Relaxed surfaces of Ta2CN (P4/mmm)

Miller indices refer to the conventional cell with roughly a = 3.1 Å, c = 4.4 Å. A slab's termination, or an adsorbate's site, needn't be the most stable one. Unless it was free, the lattice is the bulk crystal's, which may come from another functional.

A (001) slab (4 C, 4 N and 8 Ta atoms), relaxed in r2SCAN with the first 8 atoms held:
16
Lattice="3.1295 0 0 0 3.1295 0 0 0 30.4207" pbc="T T F"
Ta 0 0 11.884
N 1.565 1.565 11.884
C 0 0 14.102
Ta 1.565 1.565 14.102
Ta 0 0 16.319
N 1.565 1.565 16.319
C 0 0 18.536
Ta 1.565 1.565 18.536
N 1.565 1.565 7.346
Ta 0 0 7.616
C 0 0 9.673
Ta 1.565 1.565 9.68
Ta 0 0 20.751
N 1.565 1.565 20.75
Ta 1.565 1.565 22.835
C 0 0 23.089

A (110) slab (7 C, 7 N and 14 Ta atoms), relaxed in r2SCAN with the first 12 atoms held:
28
Lattice="4.4345 0 0 0 4.4257 0 0 0 28.1772" pbc="T T F"
Ta 0 0 11.876
C 2.217 0 11.876
N 0 2.213 11.876
Ta 2.217 2.213 11.876
N 0 0 14.089
Ta 2.217 0 14.089
Ta 0 2.213 14.089
C 2.217 2.213 14.089
Ta 0 0 16.301
C 2.217 0 16.301
N 0 2.213 16.301
Ta 2.217 2.213 16.301
C 2.217 0 7.245
N 0 2.213 7.357
Ta 0 0 7.603
Ta 2.217 2.213 7.572
Ta 0 2.213 9.594
N 0 0 9.687
Ta 2.217 0 9.686
C 2.217 2.213 9.662
N 0 0 18.49
Ta 2.217 0 18.491
C 2.217 2.213 18.515
Ta 0 2.213 18.583
Ta 0 0 20.575
Ta 2.217 2.213 20.605
N 0 2.213 20.82
C 2.217 0 20.932

A (210) slab (8 C, 8 N and 16 Ta atoms), relaxed in r2SCAN with the first 12 atoms held:
32
Lattice="4.4345 0 0 0 6.9977 0 0 0 25.3966" pbc="T T F"
Ta 0 2.799 10.949
C 2.217 2.799 10.949
N 0 4.898 11.649
Ta 2.217 4.898 11.649
Ta 0 0 12.348
C 2.217 0 12.348
N 0 2.099 13.048
Ta 2.217 2.099 13.048
Ta 0 4.199 13.748
C 2.217 4.199 13.748
N 0 6.298 14.448
Ta 2.217 6.298 14.448
N 0 6.391 7.534
Ta 2.217 6.453 7.66
C 2.217 1.46 7.97
Ta 0 1.404 8.38
N 0 3.485 8.757
Ta 2.217 3.373 8.961
Ta 0 5.397 9.431
C 2.217 5.572 9.508
N 0 0.623 10.287
Ta 2.217 0.686 10.297
C 2.217 1.447 15.129
Ta 0 1.414 15.167
N 0 3.566 15.866
Ta 2.217 3.665 15.932
Ta 0 5.788 16.435
C 2.217 5.618 16.712
Ta 2.217 0.733 17.081
N 0 0.636 17.379
Ta 0 2.62 17.685
C 2.217 2.711 17.984
